Relaxed structures from a DFT study of interstitial H in amorphous In-Ga-Zn oxide (In:Ga:Zn = 3:1:1)

They can include metastable forms and reference structures, such as a clean host or a free molecule. Learned potentials proposed many of the starting structures, and made any amorphous part.

A periodic cell (Ga14HIn42O98Zn14, charge -1), relaxed in r2SCAN:
169
Lattice="13.0672 0 0 0 13.0672 0 0 0 13.0672" pbc="T T T"
O 4.259 11.221 0.02
O 3.61 5.411 0.13
Ga 5.446 2.029 0.185
Ga 12.534 3.815 0.432
Ga 0.019 8.668 0.445
O 0.099 10.453 0.427
O 6.624 9.506 0.513
O 6.96 2.901 0.772
O 1.2 3.077 0.791
O 11.896 2.015 0.944
O 6.653 6.544 0.876
In 2.533 7.199 1.086
O 9.307 1.085 1.204
In 8.038 8.155 1.282
In 4.681 9.572 1.263
O 2.462 0.262 1.415
O 9.241 4.268 1.447
In 9.711 11.347 1.404
Zn 4.22 12.472 1.44
O 5.572 0.731 1.458
In 2.867 4.011 1.601
In 7.267 4.775 1.627
In 0.394 12.228 1.645
O 11.917 4.939 1.794
O 9.803 9.298 1.781
O 0.529 7.998 2.03
O 11.332 12.395 2.128
In 7.482 0.896 2.158
Ga 10.917 1.134 2.218
O 7.945 11.84 2.447
O 2.11 5.705 2.479
O 3.454 8.425 2.507
Ga 10.135 5.302 2.689
O 8.746 6.746 2.775
O 4.954 11.098 2.788
O 3.648 2.845 3.091
In 0.137 6.135 3.055
O 6.967 8.803 3.14
O 0.378 0.743 3.248
Ga 6.768 10.615 3.176
O 1.042 11.093 3.279
In 2.413 1.192 3.354
O 6.51 4.781 3.499
Zn 0.544 9.298 3.541
In 10.177 8.503 3.723
O 10.873 1.942 3.848
O 11.224 6.579 3.789
O 7.657 1.529 4.077
In 6.907 6.819 4.17
O 9.521 4.501 4.326
In 12.807 2.425 4.51
O 0.129 4.529 4.531
O 1.039 7.587 4.543
In 3.119 7.864 4.529
Zn 0.272 12.188 4.631
O 3.637 0.266 4.734
Zn 4.341 3.042 4.829
O 11.963 9.43 4.778
In 7.609 3.613 4.899
O 4.952 7.037 4.868
In 4.282 11.403 4.868
O 6.47 11.18 4.968
Zn 7.296 13.021 5.124
O 1.607 2.031 5.296
O 3.213 9.745 5.399
In 11.141 5.16 5.476
O 11.741 12.768 5.518
H 8.698 8.324 5.608
In 10.528 10.883 5.662
In 10.198 1.271 5.773
O 9.105 12.545 5.764
O 5.865 2.78 5.898
O 7.808 7.997 5.861
O 3.375 4.224 6.029
O 6.931 5.453 6.034
Zn 12.828 8.158 6.027
In 1.401 5.147 6.123
O 11.494 3.152 6.249
Zn 7.064 9.793 6.295
O 1.102 11.956 6.459
In 2.428 0.62 6.64
O 8.466 2.491 6.626
In 4.775 5.879 6.579
O 12.621 6.244 6.608
O 2.695 6.747 6.639
O 6.714 0.095 7.035
O 8.785 10.248 7.144
O 3.681 11.957 7.089
In 2.344 10.334 7.207
Ga 6.685 1.939 7.287
O 9.915 5.548 7.273
In 7.898 6.462 7.542
O 0.753 9.009 7.526
Zn 9.685 3.65 7.581
O 11.283 10.996 7.625
Zn 8.475 12.154 7.592
In 12.444 12.697 7.61
O 5.819 10.125 7.665
O 10.95 1.153 7.861
O 3.617 1.842 7.943
Zn 12.445 2.641 7.922
Ga 3.251 3.647 7.89
Zn 5.409 11.994 7.911
O 1.451 4.089 8.029
O 0.746 1.211 8.064
O 11.137 8.287 8.079
O 5.63 7.236 8.155
Zn 1.84 7.417 8.254
O 4.637 4.746 8.372
In 11.64 6.261 8.48
Ga 9.56 9.216 8.465
O 3.163 8.868 8.721
Ga 5.043 8.896 8.73
In 12.413 9.809 8.876
O 8.486 7.836 8.983
O 6.361 2.111 9.094
O 11.969 4.088 9.231
O 7.296 5.339 9.259
O 8.613 12.813 9.341
O 9.421 3.216 9.409
Zn 9.843 1.304 9.483
O 0.549 6.545 9.49
O 0.225 11.826 9.544
Ga 5.45 5.947 9.61
O 5.163 12.592 9.723
Zn 1.139 0.557 9.846
In 4.255 1.548 9.897
O 9.937 10.14 10.03
In 0.857 4.033 10.144
In 7.381 3.514 10.346
O 2.948 3.413 10.364
O 10.722 6.171 10.441
O 5.066 9.665 10.476
In 6.989 0.254 10.633
Ga 10.495 4.264 10.58
O 3.873 6.507 10.613
O 10.708 0.173 10.813
In 8.479 6.621 10.767
Ga 9.49 11.783 10.847
O 6.489 7.371 10.925
O 12.495 9.264 10.869
O 2.769 0.357 10.96
O 0.515 2.039 11.028
In 3.023 8.424 11.007
O 2.29 10.35 11.012
In 3.974 11.541 11.101
O 5.609 4.599 11.255
O 8.208 1.824 11.391
In 12.745 6.801 11.392
O 7.678 11.472 11.421
In 6.915 9.498 11.53
In 0.444 11.099 11.534
O 5.467 1.344 11.588
O 8.747 4.669 11.589
Ga 3.83 4.279 11.697
In 10.545 9.189 11.89
O 11.024 3.244 12.038
O 0.175 4.866 11.998
In 11.887 1.219 12.061
O 8.696 8.264 12.157
In 5.293 6.598 12.428
O 1.351 7.769 12.426
O 10.255 11.146 12.502
In 1.963 1.442 12.697
O 0.374 12.945 12.666
O 11.622 7.73 12.915
O 4.001 8.187 12.899
O 3.774 2.804 13.036
In 9.099 2.848 12.988

A periodic cell (Ga14HIn42O98Zn14, charge -1), relaxed in HSE06:
169
Lattice="13.0672 0 0 0 13.0672 0 0 0 13.0672" pbc="T T T"
O 4.269 11.212 0.021
O 3.614 5.402 0.117
Ga 5.473 2.035 0.174
Ga 12.534 3.816 0.43
Ga 0.025 8.671 0.423
O 0.098 10.455 0.414
O 6.625 9.492 0.531
O 6.947 2.947 0.768
O 1.209 3.077 0.753
O 11.909 2.018 0.942
O 6.648 6.537 0.855
In 2.528 7.196 1.073
O 9.299 1.162 1.224
In 8.027 8.138 1.301
In 4.681 9.568 1.262
O 2.478 0.269 1.413
O 5.62 0.715 1.416
O 9.228 4.324 1.419
In 9.733 11.29 1.44
Zn 4.24 12.475 1.432
In 2.857 4.005 1.584
In 7.258 4.795 1.646
In 0.386 12.23 1.638
O 11.919 4.931 1.797
O 9.793 9.262 1.823
O 0.515 7.989 2.008
O 11.321 12.411 2.093
In 7.5 0.872 2.163
Ga 10.913 1.149 2.209
O 2.076 5.693 2.423
O 7.965 11.821 2.446
O 3.449 8.418 2.491
Ga 10.121 5.308 2.695
O 8.714 6.734 2.8
O 4.967 11.089 2.783
In 0.13 6.132 3.048
O 3.615 2.858 3.093
O 6.948 8.792 3.149
O 0.388 0.747 3.238
Ga 6.777 10.603 3.178
In 2.415 1.188 3.35
O 1.021 11.092 3.253
O 6.522 4.779 3.516
Zn 0.523 9.293 3.512
O 11.216 6.57 3.789
In 10.171 8.506 3.77
O 10.901 1.911 3.863
O 7.637 1.518 4.067
In 6.899 6.817 4.195
O 9.534 4.48 4.323
In 12.82 2.431 4.505
O 0.14 4.53 4.541
O 1.066 7.572 4.519
In 3.13 7.879 4.508
Zn 0.277 12.184 4.624
O 3.614 0.236 4.714
Zn 4.352 3.088 4.816
O 11.987 9.427 4.776
In 7.617 3.605 4.899
O 4.931 7.011 4.861
In 4.297 11.402 4.856
O 6.471 11.176 4.964
Zn 7.319 13.014 5.14
O 1.6 2.005 5.291
O 3.236 9.748 5.385
In 11.144 5.15 5.473
O 11.741 12.731 5.524
H 8.673 8.32 5.628
In 10.528 10.856 5.686
In 10.226 1.246 5.78
O 9.123 12.54 5.784
O 5.875 2.778 5.886
O 7.791 7.993 5.882
O 3.365 4.239 6.028
O 6.923 5.458 6.043
Zn 12.864 8.153 6.007
In 1.393 5.163 6.139
O 11.505 3.143 6.245
Zn 7.067 9.799 6.317
O 1.117 11.954 6.454
In 2.434 0.612 6.63
O 8.479 2.485 6.61
In 4.756 5.904 6.594
O 12.61 6.244 6.603
O 2.681 6.748 6.651
O 6.721 0.097 7.045
O 3.687 11.958 7.069
O 8.786 10.247 7.175
In 2.36 10.336 7.182
Ga 6.697 1.941 7.277
O 9.923 5.532 7.266
In 7.905 6.439 7.545
O 0.763 9.031 7.511
Zn 9.713 3.625 7.579
O 11.297 10.993 7.636
Zn 8.482 12.154 7.613
In 12.462 12.683 7.599
O 5.825 10.132 7.69
O 10.97 1.139 7.859
O 3.598 1.846 7.95
Zn 12.467 2.634 7.914
Ga 3.245 3.65 7.874
Zn 5.402 12.001 7.919
O 1.45 4.091 8.037
O 0.755 1.191 8.055
O 11.139 8.293 8.116
O 5.613 7.247 8.162
Zn 1.848 7.445 8.267
O 4.608 4.764 8.367
In 11.637 6.266 8.478
Ga 9.557 9.206 8.486
O 3.163 8.912 8.715
Ga 5.04 8.906 8.748
In 12.431 9.804 8.865
O 8.507 7.799 8.975
O 6.36 2.128 9.077
O 11.983 4.078 9.232
O 7.276 5.344 9.257
O 9.433 3.201 9.407
O 8.606 12.822 9.363
Zn 9.865 1.285 9.486
O 0.522 6.59 9.479
O 0.229 11.829 9.547
Ga 5.434 5.953 9.604
O 5.156 12.604 9.734
Zn 1.139 0.547 9.847
In 4.249 1.549 9.89
O 9.879 10.14 10.05
In 0.852 3.996 10.154
In 7.385 3.523 10.325
O 2.938 3.41 10.388
O 10.731 6.158 10.43
O 5.072 9.675 10.493
In 6.984 0.276 10.634
Ga 10.499 4.259 10.575
O 3.888 6.573 10.597
In 8.473 6.627 10.773
O 10.674 0.174 10.871
O 6.502 7.39 10.939
O 12.479 9.318 10.858
Ga 9.457 11.781 10.88
O 2.776 0.366 10.968
O 0.503 2.021 11.027
In 3.045 8.455 11.026
O 2.304 10.366 11.034
In 3.984 11.551 11.113
O 5.593 4.616 11.235
O 8.169 1.856 11.406
In 12.752 6.785 11.382
O 7.64 11.487 11.421
In 0.452 11.102 11.53
O 5.463 1.374 11.568
O 8.747 4.678 11.557
In 6.917 9.502 11.558
Ga 3.845 4.237 11.721
In 10.539 9.187 11.868
O 11.009 3.24 12.042
O 0.164 4.856 11.98
In 11.885 1.223 12.072
O 8.702 8.26 12.168
In 5.288 6.598 12.411
O 1.355 7.772 12.415
O 10.197 11.11 12.529
In 1.962 1.428 12.698
O 0.374 12.944 12.669
O 11.636 7.742 12.871
O 4.003 8.177 12.911
In 9.075 2.885 12.985
O 3.789 2.791 13.054

A periodic cell (Ga14HIn42O98Zn14, charge -1), relaxed in r2SCAN:
169
Lattice="13.0672 0 0 0 13.0672 0 0 0 13.0672" pbc="T T T"
O 4.258 11.09 0.031
O 3.6 5.369 0.056
Ga 5.4 1.998 0.158
Ga 12.527 3.817 0.433
O 6.672 9.573 0.499
O 0.154 10.363 0.52
O 6.927 2.866 0.746
O 1.197 3.085 0.784
O 6.641 6.471 0.829
In 2.418 7.225 0.927
O 11.925 1.986 0.975
Ga 12.279 8.888 1.091
O 9.281 1.153 1.216
In 7.916 8.108 1.273
O 2.483 0.19 1.399
In 4.738 9.456 1.402
Zn 4.272 12.378 1.407
O 5.476 0.769 1.489
O 9.23 4.245 1.451
In 9.619 11.319 1.518
In 2.858 4.039 1.587
In 7.253 4.723 1.595
In 0.339 12.206 1.655
O 11.912 4.917 1.829
O 0.502 7.845 1.823
In 7.416 0.981 2.127
H 11.193 9.324 2.132
O 11.269 12.395 2.136
Ga 10.869 1.147 2.225
O 2.136 5.764 2.439
O 7.843 11.989 2.387
O 3.111 8.566 2.525
Ga 10.161 5.236 2.692
O 8.784 6.764 2.701
O 8.899 9.629 2.65
O 5.044 11.077 2.772
O 6.408 8.635 2.958
O 3.622 2.86 3.087
In 0.143 6.151 3.072
Zn 1.26 9.242 3.072
Ga 6.953 10.474 3.067
O 0.443 0.677 3.269
In 2.504 1.114 3.318
O 0.93 11.043 3.294
O 6.535 4.786 3.473
O 10.93 1.921 3.87
O 11.191 6.52 3.861
In 9.793 8.181 4.007
O 7.635 1.548 4.07
In 6.784 6.814 4.151
O 9.52 4.46 4.331
In 12.902 2.39 4.475
O 0.194 4.518 4.503
O 0.938 7.762 4.456
In 3.056 7.775 4.605
O 3.708 0.183 4.712
Zn 0.334 12.183 4.673
O 4.822 6.834 4.805
In 4.463 11.338 4.834
Zn 4.246 3.01 4.866
In 7.59 3.6 4.881
O 6.67 11.061 4.875
Zn 7.37 12.961 5.028
O 11.212 9.252 5.08
O 1.71 1.974 5.268
O 3.306 9.707 5.335
In 11.161 5.057 5.506
O 8.111 7.982 5.452
O 11.818 12.791 5.597
In 10.57 11.048 5.846
O 9.162 12.637 5.793
In 10.279 1.362 5.851
O 5.833 2.814 5.891
Zn 12.709 8.19 5.914
O 6.926 5.474 6.015
O 3.332 4.172 6.114
O 11.675 3.081 6.204
In 1.369 5.073 6.18
Zn 7.256 9.623 6.169
O 1.152 11.938 6.494
In 2.514 0.575 6.63
O 8.449 2.515 6.646
In 4.767 5.781 6.576
O 12.61 6.237 6.586
O 2.644 6.72 6.591
O 6.699 0.068 6.95
O 3.77 11.898 7.04
In 2.412 10.294 7.124
O 8.862 10.294 7.1
Ga 6.637 1.907 7.25
O 9.92 5.564 7.256
In 7.93 6.601 7.397
O 0.758 9.015 7.391
O 5.965 10.046 7.535
Zn 8.407 12.176 7.586
Zn 9.35 3.817 7.709
In 12.529 12.719 7.703
O 11.326 11.049 7.779
O 11.017 1.166 7.931
O 3.663 1.823 7.936
Zn 5.481 11.892 7.888
Zn 12.476 2.653 7.969
Ga 3.232 3.625 8.011
O 0.825 1.207 8.117
O 1.423 4.069 8.086
O 5.686 7.212 8.06
O 11.19 8.315 8.145
Zn 1.811 7.429 8.213
O 4.671 4.716 8.382
Ga 9.624 9.259 8.435
In 11.669 6.274 8.5
O 3.22 8.845 8.603
Ga 5.101 8.882 8.624
O 8.489 7.893 8.898
In 12.552 9.799 8.86
O 6.38 2.071 9.074
O 7.384 5.321 9.163
O 11.974 4.105 9.263
O 8.624 12.799 9.338
Zn 9.869 1.268 9.512
O 9.447 3.185 9.464
O 0.536 6.591 9.472
Ga 5.54 5.946 9.552
O 0.252 11.798 9.645
O 5.182 12.534 9.681
Zn 1.163 0.513 9.911
In 4.262 1.477 9.881
O 9.818 10.149 10.051
In 0.83 4.054 10.211
O 2.955 3.409 10.286
In 7.387 3.505 10.338
O 10.682 6.194 10.422
O 5.123 9.626 10.391
O 3.987 6.502 10.541
In 6.995 0.256 10.595
Ga 10.523 4.285 10.61
In 8.51 6.604 10.7
O 12.489 9.229 10.838
O 10.63 0.144 10.941
O 6.536 7.325 10.881
O 2.361 10.332 10.904
O 2.802 0.333 10.995
In 3.159 8.415 10.967
Ga 9.446 11.761 10.95
O 0.527 2.027 11.072
In 4.025 11.525 11.129
O 5.639 4.535 11.227
O 8.176 1.819 11.396
O 7.635 11.489 11.44
In 12.879 6.965 11.471
In 6.927 9.482 11.522
O 5.446 1.264 11.583
Ga 3.848 4.228 11.65
O 8.748 4.658 11.595
In 0.537 10.935 11.628
In 10.514 9.108 11.733
O 0.124 4.931 12.019
In 11.91 1.18 12.1
O 11.047 3.23 12.058
O 1.594 7.687 12.156
O 8.676 8.22 12.197
In 5.299 6.535 12.373
O 10.142 10.965 12.629
In 1.962 1.401 12.735
O 0.382 12.874 12.666
O 11.533 7.751 12.91
O 3.742 2.779 12.993
In 9.104 2.845 12.961
O 4.108 8.144 12.968

A periodic cell (Ga14HIn42O98Zn14, charge -1), relaxed in HSE06:
169
Lattice="13.0672 0 0 0 13.0672 0 0 0 13.0672" pbc="T T T"
O 4.279 11.083 0.024
O 3.608 5.351 0.053
Ga 5.423 1.999 0.152
Ga 12.524 3.823 0.418
O 6.671 9.549 0.511
O 0.164 10.373 0.504
O 1.201 3.089 0.738
O 6.92 2.886 0.76
O 6.641 6.457 0.819
In 2.415 7.223 0.936
O 11.932 1.993 0.968
Ga 12.299 8.888 1.055
O 9.282 1.211 1.23
In 7.909 8.088 1.278
O 2.498 0.199 1.401
O 5.525 0.741 1.445
O 9.224 4.283 1.427
In 4.741 9.451 1.403
Zn 4.285 12.375 1.399
In 9.649 11.27 1.537
In 2.845 4.029 1.572
In 7.251 4.729 1.608
In 0.333 12.205 1.651
O 11.916 4.915 1.826
O 0.494 7.848 1.829
In 7.437 0.956 2.124
H 11.178 9.347 2.064
O 11.266 12.407 2.101
Ga 10.874 1.158 2.216
O 2.103 5.746 2.398
O 7.874 11.968 2.377
O 3.114 8.558 2.53
Ga 10.159 5.243 2.685
O 8.801 6.77 2.695
O 8.903 9.608 2.655
O 5.054 11.062 2.766
O 6.416 8.623 2.964
O 3.592 2.87 3.09
In 0.138 6.148 3.071
Zn 1.264 9.242 3.067
Ga 6.964 10.464 3.061
O 0.454 0.685 3.262
In 2.506 1.112 3.317
O 0.903 11.041 3.279
O 6.563 4.807 3.487
O 10.96 1.894 3.877
O 11.192 6.514 3.865
In 9.778 8.167 4.019
O 7.619 1.541 4.055
In 6.766 6.822 4.178
O 9.53 4.448 4.319
In 12.914 2.399 4.479
O 0.204 4.521 4.519
O 0.95 7.754 4.451
In 3.056 7.793 4.617
O 3.687 0.153 4.693
Zn 0.342 12.194 4.667
O 4.804 6.834 4.82
In 4.47 11.335 4.817
Zn 4.242 3.048 4.866
In 7.598 3.595 4.875
O 6.664 11.057 4.867
Zn 7.385 12.96 5.039
O 11.186 9.248 5.082
O 1.707 1.954 5.266
O 3.31 9.721 5.331
O 8.103 7.977 5.45
In 11.16 5.053 5.499
O 11.816 12.759 5.603
In 10.302 1.334 5.844
O 9.176 12.626 5.801
O 5.844 2.806 5.875
Zn 12.71 8.19 5.902
In 10.572 11.031 5.878
O 6.905 5.481 6.029
O 3.321 4.19 6.123
O 11.668 3.077 6.199
In 1.358 5.093 6.203
Zn 7.256 9.627 6.183
O 1.165 11.953 6.488
In 2.521 0.574 6.624
O 8.464 2.507 6.62
In 4.749 5.807 6.599
O 12.593 6.234 6.587
O 2.629 6.732 6.595
O 6.711 0.07 6.957
O 3.77 11.908 7.032
In 2.415 10.311 7.111
O 8.866 10.291 7.118
Ga 6.655 1.911 7.237
O 9.921 5.538 7.248
In 7.931 6.558 7.414
O 0.749 9.052 7.375
O 5.969 10.051 7.557
Zn 8.413 12.178 7.599
Zn 9.418 3.764 7.696
In 12.543 12.714 7.696
O 11.338 11.06 7.796
O 11.023 1.155 7.922
O 3.639 1.829 7.949
Zn 5.473 11.901 7.892
Zn 12.479 2.646 7.962
Ga 3.224 3.632 8.011
O 0.822 1.199 8.115
O 1.423 4.085 8.102
O 5.665 7.222 8.075
Zn 1.807 7.477 8.211
O 11.177 8.322 8.156
O 4.639 4.739 8.389
In 11.656 6.284 8.499
Ga 9.604 9.243 8.452
O 3.213 8.892 8.593
Ga 5.09 8.893 8.638
O 8.487 7.862 8.887
In 12.544 9.792 8.856
O 6.384 2.084 9.054
O 7.358 5.326 9.179
O 11.982 4.098 9.264
O 8.617 12.799 9.356
Zn 9.881 1.248 9.516
O 9.45 3.17 9.464
O 0.497 6.665 9.453
Ga 5.525 5.957 9.56
O 0.268 11.794 9.642
O 5.184 12.541 9.698
Zn 1.167 0.502 9.912
In 4.265 1.473 9.874
O 9.786 10.137 10.064
In 0.82 4.003 10.225
O 2.943 3.405 10.31
In 7.383 3.507 10.326
O 10.652 6.176 10.394
O 5.126 9.63 10.408
O 3.999 6.557 10.544
In 6.998 0.265 10.606
Ga 10.517 4.28 10.604
In 8.5 6.6 10.708
O 12.479 9.264 10.832
O 6.546 7.338 10.909
O 2.374 10.336 10.937
O 10.615 0.141 10.976
O 2.813 0.339 11
In 3.175 8.435 11.006
Ga 9.432 11.752 10.967
O 0.515 2.005 11.074
In 4.031 11.527 11.135
O 5.625 4.546 11.216
O 8.154 1.837 11.406
O 7.619 11.489 11.439
In 12.908 6.968 11.453
In 6.926 9.48 11.543
O 5.458 1.31 11.558
O 8.739 4.653 11.576
In 0.541 10.94 11.618
Ga 3.858 4.19 11.672
In 10.51 9.106 11.731
O 0.114 4.931 11.989
In 11.907 1.177 12.111
O 11.04 3.231 12.058
O 1.605 7.684 12.166
O 8.685 8.213 12.206
In 5.294 6.527 12.372
O 10.119 10.942 12.639
In 1.963 1.387 12.737
O 0.384 12.876 12.672
O 11.563 7.754 12.87
O 3.753 2.76 13.011
In 9.09 2.87 12.957
O 4.108 8.126 12.996

A periodic cell (Ga14HIn42O98Zn14, charge -1), relaxed in r2SCAN:
169
Lattice="13.0672 0 0 0 13.0672 0 0 0 13.0672" pbc="T T T"
In 9.057 2.835 0.024
Ga 5.47 2.116 0.139
O 3.72 5.415 0.184
O 6.511 9.12 0.206
Ga 0.052 8.616 0.349
Ga 12.513 3.782 0.447
O 6.897 3.178 0.48
O 0.177 10.4 0.46
O 1.165 3.031 0.807
O 6.745 6.489 0.864
O 11.831 1.959 1.002
In 2.567 7.154 1.125
In 8.062 8.106 1.152
O 5.665 0.788 1.336
In 4.827 9.621 1.32
Zn 4.277 12.527 1.295
O 2.489 0.27 1.422
In 9.779 11.205 1.422
O 9.087 1.221 1.472
O 9.211 4.325 1.496
In 2.873 3.95 1.567
O 9.882 9.126 1.606
In 7.215 4.744 1.703
In 0.381 12.251 1.655
O 11.921 4.889 1.827
O 0.556 7.845 1.9
O 7.829 11.592 2.006
O 11.306 12.403 2.119
Ga 10.771 1.123 2.241
In 7.347 0.565 2.549
O 2.145 5.642 2.497
O 3.232 8.579 2.631
O 4.848 11.209 2.65
Ga 10.157 5.279 2.728
O 8.794 6.833 2.852
O 6.724 8.79 2.885
O 3.67 2.776 3.074
In 0.159 6.095 3.082
Zn 1.238 9.207 3.116
O 1.109 11.037 3.196
O 0.48 0.633 3.367
In 2.543 1.049 3.433
Ga 7.385 10.44 3.39
O 6.495 4.973 3.569
In 10.122 8.377 3.636
O 11.232 6.473 3.845
O 10.947 1.692 3.981
O 9.112 10.226 4.063
In 6.868 7.035 4.162
O 9.536 4.377 4.347
In 12.922 2.388 4.5
O 0.206 4.495 4.523
O 0.992 7.715 4.476
H 11.383 12.99 4.479
In 4.361 11.211 4.61
In 3.075 7.892 4.729
Zn 0.459 11.99 4.664
Zn 4.223 3.123 4.845
O 3.563 0.004 4.939
O 4.925 7.104 4.929
O 6.494 11.066 4.923
In 7.562 3.924 5.029
O 11.417 9.198 5.031
Zn 7.232 12.991 5.065
O 11.697 12.451 5.228
O 1.755 2.039 5.305
O 5.922 2.655 5.6
In 11.115 5.088 5.561
O 3.193 9.826 5.55
O 7.862 8.047 5.726
In 10.278 10.876 5.706
Zn 12.764 8.19 5.935
O 9.062 12.819 5.861
In 10.089 1.587 5.966
O 3.41 4.262 6.126
O 11.671 3.091 6.179
In 1.391 5.077 6.175
O 6.863 5.474 6.22
Zn 7.069 9.704 6.302
O 1.033 12.002 6.484
In 4.754 5.926 6.629
O 12.617 6.224 6.598
O 2.634 6.761 6.625
O 8.348 2.684 6.662
In 2.423 0.634 6.756
O 6.562 0.107 6.963
Ga 6.548 1.964 7.191
O 8.701 10.376 7.222
O 9.844 5.631 7.253
In 2.287 10.423 7.355
In 7.841 6.824 7.455
O 0.697 9.049 7.47
O 5.645 10.162 7.514
O 11.289 11.011 7.579
Zn 8.335 12.288 7.619
In 12.444 12.68 7.704
O 10.971 1.119 7.847
O 3.7 1.918 7.934
Zn 8.795 4.146 7.936
Zn 5.263 12.021 7.905
O 3.335 12.111 7.912
Zn 12.365 2.645 7.973
O 0.723 1.229 8.111
Ga 3.267 3.709 8.071
O 1.456 4.101 8.073
O 5.643 7.28 8.171
Zn 1.733 7.453 8.216
O 11.065 8.281 8.161
O 4.666 4.83 8.417
In 11.6 6.245 8.46
Ga 9.548 9.311 8.479
Ga 4.964 8.929 8.656
O 3.095 8.809 8.771
In 12.367 9.788 8.885
O 6.363 2.233 8.978
O 7.508 5.302 9.116
O 8.36 8.049 9.062
O 11.972 4.052 9.281
O 9.402 3.169 9.44
O 0.482 6.577 9.441
O 8.615 12.824 9.389
Zn 9.832 1.306 9.494
O 0.269 11.791 9.539
Ga 5.553 5.959 9.649
Zn 1.239 0.508 9.848
O 5.338 12.586 9.8
In 4.366 1.509 9.856
O 10.092 10.192 10.011
In 0.849 3.949 10.175
O 2.978 3.488 10.298
O 10.703 6.112 10.417
O 5.1 9.617 10.399
In 7.316 3.397 10.51
Ga 10.481 4.196 10.605
O 10.826 0.163 10.743
O 3.893 6.465 10.72
In 8.538 6.547 10.701
In 7.075 0.156 10.831
O 6.517 7.23 10.86
O 12.549 9.264 10.887
Ga 9.61 11.79 10.852
O 2.87 0.376 10.963
O 0.558 1.982 11.049
In 2.998 8.387 11.044
In 4.011 11.499 11.029
O 5.654 4.626 11.145
O 2.319 10.338 11.06
In 7.008 9.417 11.315
O 8.363 1.715 11.45
In 12.751 6.733 11.357
O 7.822 11.362 11.443
O 5.674 1.621 11.463
Ga 3.853 4.455 11.605
O 8.752 4.609 11.592
In 0.461 11.083 11.554
In 10.587 9.177 11.89
O 0.193 4.824 12.007
O 8.756 8.218 12.03
In 11.907 1.203 12.088
O 11.032 3.224 12.101
O 1.379 7.686 12.37
In 5.347 6.753 12.499
O 10.401 11.154 12.505
In 2.009 1.435 12.699
O 0.398 12.925 12.683
O 11.645 7.67 12.861
O 3.758 2.82 12.957
O 3.945 8.232 13.014
O 4.478 11.244 12.984
